Relaxed structures from a DFT study of Ti on Sc's site in ScAl7N8 (Cm)

They can include metastable forms and reference structures, such as a clean host or a free molecule. Learned potentials proposed many of the starting structures, and made any amorphous part.

A periodic cell (Al28N32Sc3Ti, charge +1), relaxed in r2SCAN:
64
Lattice="-5.0116 6.3218 5.4805 5.0116 6.3218 -5.4805 -5.0257 6.3218 -5.484" pbc="T T T"
Al 0.029 11.065 -8.209
N -0.629 9.501 -7.437
Al -2.515 9.489 -7.334
Al -2.453 12.643 -7.307
N -0.532 12.643 -7.298
Al -2.515 15.797 -7.334
Ti -5.006 6.322 -5.481
N -3.069 6.321 -5.484
Al 0.026 6.322 -5.461
N 1.965 6.322 -5.465
Al -4.977 9.482 -5.479
N -3.033 9.485 -5.471
Sc -0.016 9.491 -5.484
N 2.069 9.47 -5.478
N -2.965 12.643 -5.485
Al -4.976 15.805 -5.479
N -3.032 15.801 -5.471
N -5.565 7.898 -4.555
N -5.565 17.388 -4.554
N -0.61 7.804 -4.51
Al -2.484 7.904 -4.531
Al 2.538 7.9 -4.549
N -5.599 10.943 -4.495
Al -2.471 11.085 -4.534
N -0.585 11.165 -4.468
Al -2.471 14.201 -4.534
N -5.6 14.344 -4.495
N -3.083 4.728 -2.726
Al 0.028 4.765 -2.746
N 1.946 4.757 -2.742
Al -4.982 7.9 -2.73
N -3.083 7.914 -2.727
Al 0.028 7.878 -2.746
N 1.946 7.885 -2.741
Al -4.987 11.04 -2.732
N -3.071 11.06 -2.717
Al 0.04 11.066 -2.718
Al -4.987 14.246 -2.733
N -3.071 14.228 -2.717
N -5.641 9.463 -1.956
N -0.619 6.322 -1.938
Al -2.439 3.16 -1.826
N -0.521 3.167 -1.828
Al -2.503 6.321 -1.842
Al -2.44 9.483 -1.826
N -0.522 9.476 -1.828
Al -7.473 12.643 -1.848
N -5.563 12.643 -1.821
Al -2.522 12.644 -1.822
N -0.585 12.643 -1.818
Al -4.974 6.321 0.036
N -3.016 6.322 0.019
Sc -0.014 6.321 0.006
Sc -5.029 9.474 -0.003
N -2.944 9.495 0.002
Al -2.459 4.718 0.945
Al -2.459 7.925 0.945
Al -7.496 11.061 0.949
Al -2.474 11.065 0.931
N -5.597 7.799 1.013
N -5.622 11.16 0.971
N -3.073 4.752 2.759
Al -4.972 7.899 2.763
N -3.073 7.89 2.759

A periodic cell (Al28N32Sc3Ti, charge -1, atomic moments summing to 1.5 μB), relaxed in r2SCAN:
64
Lattice="-5.0116 6.3218 5.4805 5.0116 6.3218 -5.4805 -5.0257 6.3218 -5.484" pbc="T T T"
Al 0.04 11.037 -8.218
N -0.632 9.48 -7.413
Al -2.513 9.485 -7.328
Al -2.435 12.644 -7.318
N -0.52 12.642 -7.306
N -3.005 6.322 -5.481
Al 0.032 6.322 -5.455
N 1.996 6.32 -5.468
Ti 4.812 6.322 -5.48
Al -4.969 9.483 -5.455
N -3.022 9.494 -5.47
Sc -0.018 9.469 -5.478
N 2.059 9.48 -5.483
Sc -5.014 12.643 -5.491
N -2.94 12.644 -5.486
Al -4.968 15.802 -5.454
N -3.021 15.793 -5.471
Al -2.511 7.86 -4.554
N -0.604 7.799 -4.492
Al 2.583 7.918 -4.537
N -5.591 8.055 -4.464
N -5.602 10.981 -4.501
Al -2.459 11.079 -4.535
N -0.579 11.151 -4.5
Al -2.458 14.21 -4.534
N -5.602 14.304 -4.501
N -5.591 17.231 -4.466
N -3.068 4.723 -2.715
Al 0.024 4.761 -2.739
N 1.935 4.758 -2.725
Al -4.971 7.926 -2.737
N -3.067 7.92 -2.715
Al 0.025 7.883 -2.739
N 1.936 7.886 -2.727
Al -4.996 11.048 -2.736
N -3.086 11.048 -2.727
Al 0.046 11.087 -2.734
Al -4.997 14.239 -2.734
N -3.088 14.238 -2.727
N -0.629 12.642 -2.001
N -0.626 6.322 -1.937
N -5.641 9.486 -1.934
Al -2.432 3.154 -1.822
N -0.514 3.161 -1.826
Al -2.507 6.321 -1.844
Al -7.522 9.48 -1.848
Al -2.43 9.488 -1.823
N -0.512 9.482 -1.826
Al -7.499 12.643 -1.795
N -5.555 12.643 -1.821
Al -2.49 12.644 -1.85
Al -4.979 6.322 0.028
N -3.028 6.321 0.015
Sc -5.028 9.495 0.003
N -2.951 9.484 -0.003
Al -2.458 4.724 0.94
Al -2.457 7.919 0.94
Al -2.429 11.045 0.945
Al -7.523 11.105 0.926
N -5.59 7.814 0.982
N -5.616 11.165 0.987
N -3.062 4.748 2.749
Al -4.967 7.878 2.748
N -3.063 7.895 2.749

A periodic cell (Al28N32Sc3Ti, charge -3, atomic moments summing to 1.3 μB), relaxed in r2SCAN:
64
Lattice="-5.0116 6.3218 5.4805 5.0116 6.3218 -5.4805 -5.0257 6.3218 -5.484" pbc="T T T"
Al 0.06 11.148 -8.305
N -0.573 9.518 -7.532
Al -2.445 9.526 -7.382
Al -2.445 12.662 -7.287
Al -2.497 15.772 -7.327
N -0.536 12.643 -7.219
Sc -0.245 9.52 -5.496
N 1.883 9.493 -5.497
N -2.725 9.64 -5.532
Sc -5.021 12.578 -5.466
Al -4.975 15.849 -5.453
N -3.013 15.779 -5.454
Al -4.896 9.245 -5.425
N -2.948 12.676 -5.449
Ti -4.867 6.66 -5.277
Al -2.675 7.892 -4.582
N -5.593 17.35 -4.568
N -0.634 7.796 -4.48
Al 2.26 7.888 -4.538
N -5.574 10.857 -4.518
Al -2.4 11.148 -4.503
Al -2.432 14.217 -4.501
N -5.573 14.306 -4.53
N -0.531 11.224 -4.397
Al -4.941 7.837 -2.854
Al -4.976 10.996 -2.753
Al -4.958 14.249 -2.762
N -3.049 4.73 -2.719
Al 0.035 4.744 -2.723
N 1.951 4.788 -2.746
Al -0.055 7.888 -2.713
N 1.832 7.88 -2.659
N -3.066 11.056 -2.711
N -3.055 14.229 -2.705
N -2.994 7.941 -2.614
Al 0.056 11.115 -2.645
N -0.618 6.297 -1.914
N -5.614 9.431 -1.945
Al -7.44 12.625 -1.858
N -5.531 12.633 -1.898
Al -2.465 3.168 -1.782
N -0.547 3.198 -1.8
Al -2.494 6.32 -1.828
Al -2.414 9.503 -1.791
N -0.515 9.501 -1.8
Al -2.484 12.64 -1.779
N -0.614 12.623 -1.815
N -7.799 12.546 -0.067
N -2.983 6.304 0.045
Sc -4.999 9.453 0.006
N -2.93 9.495 0.028
Al -5.121 12.621 0.008
N -3.193 12.607 -0.008
Al -4.94 6.338 0.085
Al -2.462 4.646 0.933
Al -2.43 7.921 0.944
Al -7.473 11.057 0.943
Al -2.433 11.108 0.912
N -5.593 11.105 1.005
N -0.982 1.635 1.07
N -5.558 7.816 1.074
N -3.028 7.901 2.748
N -3.045 4.724 2.751
Al -4.951 7.872 2.915

A periodic cell (Al28N32Sc3Ti, charge -3, atomic moments summing to 2.4 μB), relaxed in r2SCAN:
64
Lattice="-5.0116 6.3218 5.4805 5.0116 6.3218 -5.4805 -5.0257 6.3218 -5.484" pbc="T T T"
Al 0.049 11.174 -8.33
N -0.601 9.534 -7.488
Al -2.478 9.507 -7.351
Al -2.448 12.654 -7.275
N -0.553 12.65 -7.208
Al -0.096 6.309 -5.469
N 1.856 6.321 -5.458
Al -4.943 9.321 -5.482
Sc -0.117 9.505 -5.503
N 1.957 9.489 -5.488
N -2.924 9.556 -5.482
Sc -5.026 12.611 -5.479
Al -4.988 15.841 -5.456
Ti -4.805 6.527 -5.36
N -2.957 12.659 -5.443
N -3.018 15.784 -5.449
Al -2.551 7.858 -4.553
N -5.646 17.294 -4.559
N -0.602 7.824 -4.477
Al 2.434 7.905 -4.529
N -5.587 10.925 -4.52
Al -2.446 11.105 -4.503
Al -2.44 14.207 -4.491
N -5.588 14.31 -4.525
N -5.822 8.084 -4.407
N -0.569 11.171 -4.439
Al -4.963 7.826 -2.807
Al -4.98 14.262 -2.759
N -3.054 4.722 -2.71
Al 0.024 4.752 -2.726
N 1.934 4.781 -2.717
N -3.031 7.946 -2.658
Al -0.011 7.888 -2.719
N 1.88 7.88 -2.678
Al -4.991 11.004 -2.75
N -3.089 11.045 -2.711
Al 0.032 11.093 -2.671
N -3.078 14.237 -2.702
N -0.631 6.315 -1.927
N -5.623 9.451 -1.915
Al -7.442 12.646 -1.852
N -5.521 12.643 -1.898
N -0.668 12.578 -1.872
Al -2.459 3.168 -1.801
N -0.56 3.206 -1.821
Al -2.51 6.322 -1.84
Al -7.505 9.466 -1.837
Al -2.431 9.501 -1.798
N -0.52 9.479 -1.812
Al -2.509 12.634 -1.784
N -7.69 12.581 -0.057
N -3.01 6.312 0.035
Sc -5.021 9.44 0.029
N -2.957 9.487 0.013
Al -4.972 6.328 0.09
Al -2.452 4.679 0.939
Al -2.444 7.928 0.939
Al -7.479 11.078 0.949
Al -2.458 11.091 0.922
N -5.578 11.111 1.006
N -5.572 7.796 1.092
N -3.027 7.905 2.735
N -3.06 4.736 2.75
Al -4.95 7.839 2.95

A periodic cell (Al28N32Sc3Ti, charge -2, atomic moments summing to 0.8 μB), relaxed in r2SCAN:
64
Lattice="-5.0116 6.3218 5.4805 5.0116 6.3218 -5.4805 -5.0257 6.3218 -5.484" pbc="T T T"
Al 0.009 11.091 -8.255
N -0.627 9.505 -7.466
Al -2.511 9.5 -7.342
Al -2.44 12.662 -7.286
N -0.527 12.642 -7.225
Al 0.006 6.337 -5.485
N 1.945 6.337 -5.47
N -2.95 9.523 -5.475
Sc -0.056 9.491 -5.511
N 2.027 9.471 -5.487
N -2.952 12.656 -5.461
Al -4.986 15.847 -5.449
N -3.027 15.8 -5.447
Al -2.506 7.89 -4.573
N -0.6 7.816 -4.498
Al 2.529 7.916 -4.518
N -5.587 10.874 -4.524
Al -2.459 11.086 -4.526
N -0.57 11.146 -4.481
Al -2.445 14.21 -4.499
N -5.581 14.31 -4.533
N -5.576 17.353 -4.528
N -5.68 7.956 -4.308
Al 0.022 4.84 -2.775
Al -5.007 11.01 -2.753
Al -4.999 14.251 -2.763
N -3.111 4.765 -2.732
N 1.947 4.796 -2.741
N -3.081 7.929 -2.717
Al 0.014 7.903 -2.732
N 1.913 7.902 -2.694
N -3.106 11.045 -2.728
Al 0.047 11.033 -2.731
N -3.093 14.245 -2.709
Al -4.987 7.912 -2.647
N -0.68 12.505 -1.965
N -0.595 3.344 -1.918
N -0.634 6.366 -1.936
N -5.633 9.487 -1.855
N -5.552 12.647 -1.858
Al -2.455 3.2 -1.836
Al -2.512 6.332 -1.843
Al -7.515 9.484 -1.815
Al -2.442 9.498 -1.822
N -0.527 9.469 -1.821
Al -2.522 12.638 -1.837
Al -7.484 12.671 -1.821
Ti -0.059 0.275 -0.143
Al 0.054 2.921 -0.111
N -3.006 6.316 0.025
Sc -0.007 6.262 0.001
N -2.937 9.501 0.003
N -7.985 12.64 -0.01
Al -4.968 6.335 0.103
Sc -5.019 9.48 0.093
Al -2.435 4.69 0.937
Al -2.44 7.927 0.933
Al -7.523 11.104 0.935
Al -2.41 11.091 0.923
N -5.625 11.203 0.96
N -5.574 7.804 1.102
N -3.018 7.911 2.721
N -3.054 4.743 2.756
Al -4.957 7.909 3.021

A periodic cell (Al28N32Sc3Ti, charge -2, atomic moments summing to 2 μB), relaxed in r2SCAN:
64
Lattice="-5.0116 6.3218 5.4805 5.0116 6.3218 -5.4805 -5.0257 6.3218 -5.484" pbc="T T T"
Al 0.017 11.086 -8.254
N -0.637 9.509 -7.458
Al -2.518 9.493 -7.335
Al -2.44 12.658 -7.292
N -0.527 12.651 -7.256
Al -0.014 6.332 -5.465
N 1.939 6.339 -5.467
Al -4.97 9.334 -5.498
N -2.99 9.514 -5.469
Sc -0.05 9.478 -5.506
N 2.027 9.48 -5.483
Sc -5.025 12.621 -5.481
N -2.946 12.656 -5.465
Al -4.986 15.857 -5.452
N -3.032 15.796 -5.447
Al -2.521 7.868 -4.56
N -0.605 7.818 -4.484
Al 2.536 7.92 -4.52
N -5.595 10.927 -4.522
Al -2.462 11.085 -4.526
N -0.579 11.145 -4.503
Al -2.447 14.213 -4.508
N -5.591 14.328 -4.525
N -5.577 17.36 -4.527
N -5.68 8.048 -4.347
Al -5.005 14.255 -2.754
N -3.093 4.743 -2.718
Al 0.03 4.789 -2.738
N 1.946 4.782 -2.729
Al -4.995 7.931 -2.686
N -3.084 7.929 -2.709
Al 0.012 7.894 -2.73
N 1.911 7.894 -2.691
Al -5.016 11.03 -2.747
N -3.116 11.04 -2.731
Al 0.033 11.064 -2.739
N -3.101 14.249 -2.716
N -0.708 12.561 -2.029
N -0.559 3.241 -1.855
N -0.637 6.339 -1.931
N -5.648 9.498 -1.874
N -5.556 12.652 -1.853
Al -2.45 3.176 -1.82
Al -2.516 6.329 -1.842
Al -7.527 9.488 -1.821
Al -2.441 9.498 -1.825
N -0.527 9.479 -1.824
Al -2.532 12.639 -1.839
Al -7.505 12.659 -1.8
Ti 0.016 0.202 -0.117
N -3.02 6.324 0.023
N -2.93 9.507 0.002
N -7.869 12.613 0.015
Al -4.977 6.333 0.072
Sc -5.006 9.483 0.056
Al -2.449 4.705 0.939
Al -2.445 7.932 0.933
Al -7.489 11.085 0.948
Al -2.417 11.096 0.927
N -5.593 11.167 0.995
N -5.576 7.815 1.056
N -3.037 7.908 2.725
N -3.068 4.745 2.75
Al -4.961 7.86 2.909

A periodic cell (Al28N32Sc3Ti, atomic moments summing to 0.8 μB), relaxed in r2SCAN:
64
Lattice="-5.0116 6.3218 5.4805 5.0116 6.3218 -5.4805 -5.0257 6.3218 -5.484" pbc="T T T"
Al 0.031 11.051 -8.232
N -0.63 9.492 -7.439
Al -2.512 9.484 -7.337
Al -2.443 12.643 -7.32
N -0.526 12.643 -7.317
N -3.022 6.32 -5.468
Al 0.03 6.321 -5.465
N 1.985 6.321 -5.472
Al -4.971 9.492 -5.481
N -3.023 9.487 -5.476
Sc -0.016 9.486 -5.491
N 2.065 9.479 -5.486
N -2.952 12.643 -5.494
Al -4.971 15.795 -5.481
N -3.024 15.799 -5.476
Ti 4.958 6.32 -5.448
Al 2.556 7.912 -4.551
N -0.595 7.806 -4.511
Al -2.484 7.877 -4.542
N -5.576 7.978 -4.542
N -5.602 10.965 -4.505
Al -2.464 11.08 -4.541
N -0.582 11.16 -4.487
Al -2.464 14.205 -4.541
N -5.601 14.322 -4.505
N -5.576 17.308 -4.541
Al 0.029 4.761 -2.751
Al -4.981 7.913 -2.751
Al 0.03 7.881 -2.751
N -3.079 4.723 -2.728
N 1.945 4.756 -2.742
N -3.078 7.918 -2.728
N 1.945 7.886 -2.741
Al -4.992 11.047 -2.742
N -3.08 11.052 -2.73
Al 0.038 11.091 -2.723
Al -4.992 14.239 -2.742
N -3.08 14.235 -2.73
N -5.642 9.472 -1.959
Al -2.507 6.321 -1.852
N -0.622 6.321 -1.947
Al -7.524 9.48 -1.856
N -0.618 12.643 -1.892
Al -2.436 3.158 -1.832
N -0.517 3.164 -1.837
Al -2.437 9.484 -1.832
N -0.517 9.478 -1.837
Al -7.488 12.643 -1.809
N -5.556 12.643 -1.828
Al -2.507 12.643 -1.845
Al -4.979 6.321 0.024
N -3.024 6.321 0.009
Sc -0.001 6.321 -0.008
Sc -5.029 9.477 -0.011
N -2.947 9.485 -0.005
Al -2.46 4.725 0.941
Al -2.46 7.918 0.941
Al -7.496 11.087 0.939
Al -2.455 11.053 0.929
N -5.593 7.804 0.993
N -5.607 11.158 0.97
N -3.069 4.755 2.754
Al -4.973 7.873 2.757
N -3.069 7.887 2.754

A periodic cell (Al56N64Sc7Ti, charge +1), relaxed in r2SCAN:
128
Lattice="-10.0372 -6.3218 -0.0035 10.0372 -6.3218 0.0035 0.0141 -6.3218 10.9645" pbc="T T T"
Sc -5.025 -9.477 -0.002
N -2.941 -9.494 0.003
Al 0.04 -9.486 0.005
N 1.978 -9.488 0.014
Ti -10.032 -6.322 0
N -8.099 -6.322 -0.003
Al -4.973 -6.322 0.026
N -3.025 -6.322 0.02
Sc -0.013 -6.322 0.001
N 2.06 -6.322 0
Al 5.023 -6.322 0.026
N 6.977 -6.322 0.019
Sc -5.025 -3.166 -0.002
Al 0.04 -3.158 0.004
N 1.978 -3.155 0.014
N -2.941 -3.15 0.003
Al -2.489 -11.068 0.933
N -0.551 -11.069 0.929
Al -7.502 -7.902 0.95
Al -2.46 -7.923 0.947
Al 2.547 -7.887 0.947
Al 7.548 -7.898 0.937
Al 2.547 -4.756 0.948
Al -2.46 -4.721 0.946
N -0.551 -1.575 0.928
Al 2.535 -11.063 0.953
N -0.577 -8.022 0.983
N -5.628 -7.795 0.977
N 4.43 -7.815 0.986
N -5.628 -4.848 0.976
N 4.431 -4.828 0.986
N -0.577 -4.621 0.983
N -3.07 -11.082 2.743
N -8.104 -7.915 2.75
Al -4.995 -7.88 2.742
N -3.085 -7.888 2.749
Al 0.035 -7.925 2.745
Al 5.049 -7.885 2.746
N 6.967 -7.884 2.747
Al -4.995 -4.763 2.742
N -3.085 -4.756 2.748
Al 5.049 -4.759 2.746
Al 0.036 -4.719 2.745
Al 0.036 -11.063 2.754
N 1.934 -11.05 2.753
Al -10.001 -7.903 2.75
N 1.94 -7.917 2.757
N 1.94 -4.726 2.758
N -0.628 -9.499 3.52
N -5.648 -6.322 3.542
N 4.399 -6.322 3.544
N -0.628 -3.145 3.52
Al 2.511 -12.644 3.645
Al -2.515 -9.483 3.632
Al 7.522 -9.483 3.635
Al 2.514 -6.322 3.64
Al -2.439 -12.644 3.659
N -0.521 -12.644 3.66
Al -7.454 -9.486 3.656
N -5.536 -9.482 3.659
Al 2.583 -9.48 3.66
N 4.501 -9.483 3.662
Al -2.439 -6.322 3.652
N -0.518 -6.322 3.661
N -2.945 -12.644 5.479
Al 0.043 -12.644 5.514
N 1.995 -12.644 5.497
Sc 5.019 -12.643 5.48
N -7.976 -9.484 5.476
Al -4.974 -9.482 5.509
N -3.016 -9.478 5.494
Sc -0.012 -9.477 5.476
N 2.062 -9.482 5.479
Al 5.063 -9.483 5.512
N 7.021 -9.487 5.497
Sc 10.025 -9.488 5.479
N -2.945 -6.322 5.476
Al 0.042 -6.322 5.516
N 1.993 -6.322 5.498
Sc 5.017 -6.322 5.482
Al -2.462 -14.21 6.426
Al 2.559 -14.24 6.426
Al -2.462 -11.077 6.426
Al 7.577 -11.083 6.432
Al -7.478 -11.047 6.42
Al 2.559 -11.046 6.426
Al -2.461 -7.882 6.429
Al 2.559 -7.918 6.423
N -0.576 -14.134 6.468
N -0.575 -11.153 6.468
N -5.596 -10.968 6.471
N 4.445 -10.968 6.473
N -5.592 -7.996 6.469
N 4.442 -7.997 6.474
N -0.574 -7.798 6.498
N -0.574 -4.846 6.497
Al -4.983 -14.243 8.23
N -3.073 -14.237 8.241
Al 0.045 -14.203 8.226
N 1.95 -14.213 8.239
Al -9.988 -11.066 8.241
N -8.09 -11.079 8.239
N -3.073 -11.05 8.241
Al 0.045 -11.085 8.226
N 1.951 -11.075 8.238
N 6.979 -11.057 8.248
Al -4.983 -11.044 8.23
Al 5.06 -11.048 8.232
Al -4.978 -7.917 8.229
N -3.059 -7.908 8.245
Al 0.05 -7.9 8.244
N 1.948 -7.887 8.243
N -0.613 -12.644 9.029
N -5.631 -9.48 9.03
N 4.407 -9.485 9.034
Al -2.43 -15.803 9.138
N -0.513 -15.804 9.143
Al 2.525 -15.8 9.121
Al -7.46 -12.644 9.121
Al -2.496 -12.644 9.123
Al 2.585 -12.644 9.137
N 4.503 -12.643 9.143
Al 7.516 -12.643 9.148
Al -2.431 -9.484 9.138
N -0.513 -9.484 9.142
Al 2.525 -9.487 9.121
N -0.578 -6.322 9.149
N -5.55 -12.643 9.157

A periodic cell (Al56N64Sc7Ti, charge -1, atomic moments summing to 1.5 μB), relaxed in r2SCAN:
128
Lattice="-10.0372 -6.3218 -0.0035 10.0372 -6.3218 0.0035 0.0141 -6.3218 10.9645" pbc="T T T"
Al 0.046 -9.487 0.034
N 1.995 -9.471 0.014
Sc 4.997 -9.489 0.003
N -8.013 -6.322 0
Al -5.009 -6.322 0.029
N -3.048 -6.322 0.013
Al 5.074 -6.322 0.031
N 7.028 -6.323 0.015
Al 0.046 -3.157 0.034
N 1.995 -3.174 0.014
Sc 4.996 -3.155 0.003
Al 2.509 -11.104 0.93
Al -2.438 -11.043 0.944
Al -7.529 -7.862 0.927
Al -2.472 -7.918 0.939
Al 2.557 -7.885 0.943
Al 7.598 -7.924 0.948
Al 2.557 -4.759 0.943
Al -2.472 -4.726 0.939
N -0.576 -10.924 1.012
N -0.588 -7.987 0.987
N -5.621 -7.807 0.991
N 4.44 -7.804 0.992
N -5.621 -4.836 0.991
N 4.441 -4.84 0.991
N -0.588 -4.657 0.987
N -0.576 -1.72 1.012
Al -4.983 -11.084 2.745
Al 0.04 -11.042 2.741
Al -9.997 -7.924 2.737
Al -4.993 -7.883 2.742
Al 0.031 -7.924 2.744
Al 5.054 -7.882 2.749
Al -4.994 -4.761 2.742
Al 0.031 -4.72 2.744
N -3.081 -11.078 2.758
N 1.946 -11.046 2.767
N -8.092 -7.921 2.763
N -3.08 -7.889 2.755
N 1.942 -7.917 2.755
N 6.956 -7.889 2.761
N -3.081 -4.756 2.754
N 1.942 -4.728 2.755
N -5.643 -6.322 3.549
N 4.389 -6.322 3.547
Al -2.432 -12.644 3.649
Al 2.507 -12.644 3.638
Al -2.507 -9.485 3.639
N -0.625 -9.478 3.554
Al 7.53 -9.482 3.642
Al 2.507 -6.322 3.64
N -0.625 -3.166 3.554
N -0.517 -12.644 3.665
Al -7.454 -9.482 3.653
N -5.536 -9.484 3.66
Al 2.584 -9.485 3.657
N 4.501 -9.482 3.664
Al -2.436 -6.322 3.656
N -0.518 -6.322 3.66
N -2.948 -12.644 5.478
Al 0.036 -12.644 5.508
N 1.992 -12.644 5.501
Sc 5.021 -12.644 5.483
N -7.96 -9.482 5.479
Al -4.98 -9.485 5.508
N -3.029 -9.486 5.497
Sc 0.003 -9.486 5.481
N 2.077 -9.484 5.483
Al 5.057 -9.482 5.512
N 7.009 -9.481 5.501
Sc 10.04 -9.48 5.484
N -2.943 -6.322 5.483
Al 0.038 -6.322 5.512
N 1.994 -6.322 5.497
Sc 5.017 -6.322 5.479
Al -2.462 -14.208 6.428
Al 2.56 -14.239 6.429
Al -2.462 -11.08 6.428
Al 7.583 -11.075 6.432
Al -7.479 -11.049 6.427
Al 2.56 -11.049 6.429
Al -2.455 -7.891 6.428
Al 2.559 -7.917 6.431
N -0.578 -14.128 6.473
N -0.579 -11.16 6.473
N -5.594 -10.971 6.468
N 4.443 -10.97 6.472
N -5.594 -7.996 6.468
N 4.444 -7.995 6.471
N -0.574 -7.815 6.463
N -0.574 -4.829 6.462
Al -4.99 -14.237 8.232
N -3.078 -14.239 8.238
Al 0.034 -14.207 8.233
N 1.945 -14.207 8.239
Al -9.991 -11.089 8.23
N -8.087 -11.071 8.229
Al -4.991 -11.05 8.233
Al 0.034 -11.081 8.233
N 1.945 -11.082 8.239
N -3.078 -11.049 8.238
Al 5.06 -11.043 8.234
N 6.961 -11.046 8.237
Al -4.978 -7.923 8.23
N -3.076 -7.92 8.234
Al 0.046 -7.877 8.234
N 1.95 -7.895 8.232
N -0.627 -12.644 9.026
N -5.64 -9.482 9.022
N 4.397 -9.484 9.025
N -0.621 -6.322 8.976
Al -2.429 -15.809 9.143
N -0.512 -15.802 9.145
Al 2.514 -15.808 9.124
N -5.549 -12.644 9.145
Al -2.511 -12.644 9.124
Al 2.594 -12.644 9.142
N 4.511 -12.644 9.147
Al 7.558 -12.644 9.119
Al -2.429 -9.479 9.142
N -0.512 -9.486 9.145
Al 2.514 -9.481 9.124
Al -7.495 -12.644 9.17
N -2.954 -15.802 10.96
Sc 0.008 -12.644 10.961
N 2.081 -12.644 10.961
Ti 9.869 -12.644 10.963
N -2.954 -9.486 10.959

A periodic cell (Al56N64Sc7Ti, atomic moments summing to 0.8 μB), relaxed in r2SCAN:
128
Lattice="-10.0372 -6.3218 -0.0035 10.0372 -6.3218 0.0035 0.0141 -6.3218 10.9645" pbc="T T T"
N -2.951 -9.484 0
Al 0.049 -9.478 0.015
N 1.994 -9.481 0.017
Sc 5.011 -9.487 0.003
N -8.029 -6.327 0.021
Al -4.985 -6.322 0.029
N -3.031 -6.321 0.017
N 2.067 -6.323 0.001
Al 5.052 -6.323 0.031
N 7.007 -6.322 0.022
Ti 9.981 -6.332 0.039
N -2.948 -3.158 0.002
Al 0.05 -3.168 0.015
N 1.995 -3.166 0.018
Sc 5.01 -3.158 0.002
Al -2.461 -11.051 0.939
Al 2.533 -11.09 0.949
Al -7.499 -7.882 0.948
Al -2.463 -7.918 0.945
Al 2.556 -7.888 0.947
Al 7.578 -7.913 0.943
Al 2.557 -4.759 0.948
Al -2.462 -4.725 0.945
N -0.561 -10.983 0.952
N -0.579 -8 0.985
N -5.61 -7.805 0.987
N 4.44 -7.81 0.991
N -5.613 -4.84 0.986
N 4.441 -4.835 0.991
N -0.578 -4.643 0.987
N -0.554 -1.661 0.96
Al -4.981 -11.082 2.746
N -3.07 -11.078 2.75
Al 0.037 -11.049 2.735
Al -9.997 -7.917 2.741
Al -4.989 -7.883 2.746
Al 0.035 -7.922 2.746
Al 5.056 -7.884 2.749
Al -4.99 -4.761 2.744
Al 0.036 -4.723 2.747
N 1.94 -11.046 2.763
N -8.095 -7.921 2.761
N -3.079 -7.887 2.754
N 1.943 -7.916 2.758
N 6.969 -7.888 2.754
N -3.079 -4.756 2.754
N 1.944 -4.729 2.759
N -0.624 -9.489 3.534
N -5.643 -6.322 3.545
N 4.399 -6.322 3.547
N -0.624 -3.156 3.536
Al 2.511 -12.644 3.643
Al -2.508 -9.483 3.637
Al 7.53 -9.484 3.641
Al 2.514 -6.323 3.644
Al -2.432 -12.643 3.654
N -0.516 -12.643 3.654
Al -7.452 -9.486 3.659
N -5.533 -9.484 3.662
Al 2.584 -9.482 3.661
N 4.503 -9.482 3.665
Al -2.435 -6.322 3.657
N -0.517 -6.322 3.664
N -2.945 -12.643 5.477
Al 0.042 -12.642 5.507
N 1.995 -12.644 5.499
Sc 5.02 -12.643 5.482
N -7.967 -9.485 5.482
Al -4.976 -9.484 5.512
N -3.021 -9.481 5.496
Sc -0.004 -9.477 5.478
N 2.069 -9.481 5.484
Al 5.06 -9.482 5.515
N 7.015 -9.483 5.5
N -2.945 -6.321 5.481
Al 0.041 -6.321 5.518
N 1.995 -6.322 5.502
Sc 5.019 -6.322 5.484
Sc -0.003 -3.165 5.48
Al -2.459 -14.208 6.426
Al 2.561 -14.239 6.429
Al -2.459 -11.077 6.427
Al 7.58 -11.079 6.434
Al -7.478 -11.05 6.432
Al 2.559 -11.047 6.429
Al -2.458 -7.885 6.43
Al 2.558 -7.917 6.435
N -0.574 -14.129 6.467
N -0.574 -11.154 6.467
N -5.594 -10.97 6.472
N 4.444 -10.969 6.474
N -5.592 -7.996 6.47
N 4.442 -7.995 6.475
N -0.575 -7.804 6.485
N -0.574 -4.836 6.483
Al -4.985 -14.238 8.233
N -3.072 -14.236 8.238
Al 0.041 -14.203 8.227
N 1.95 -14.21 8.24
Al -9.992 -11.086 8.244
N -8.088 -11.078 8.243
N -3.072 -11.05 8.239
Al 0.041 -11.08 8.227
N 1.95 -11.078 8.24
Al -4.985 -11.048 8.234
Al 5.059 -11.044 8.234
N 6.968 -11.048 8.244
Al -4.977 -7.92 8.231
N -3.068 -7.916 8.241
N 1.947 -7.888 8.245
Al 0.043 -7.872 8.25
N -0.617 -12.642 9.026
N -5.633 -9.481 9.028
N 4.403 -9.483 9.031
Al -2.427 -15.802 9.14
N -0.51 -15.798 9.141
Al 2.522 -15.805 9.125
Al -2.501 -12.643 9.124
Al 2.591 -12.644 9.141
N 4.509 -12.643 9.148
Al 7.54 -12.643 9.133
Al -2.427 -9.483 9.14
N -0.51 -9.484 9.143
Al 2.521 -9.483 9.125
N -0.613 -6.314 9.072
Al -7.48 -12.646 9.165
N -5.546 -12.643 9.154
Sc 0.008 -12.644 10.962
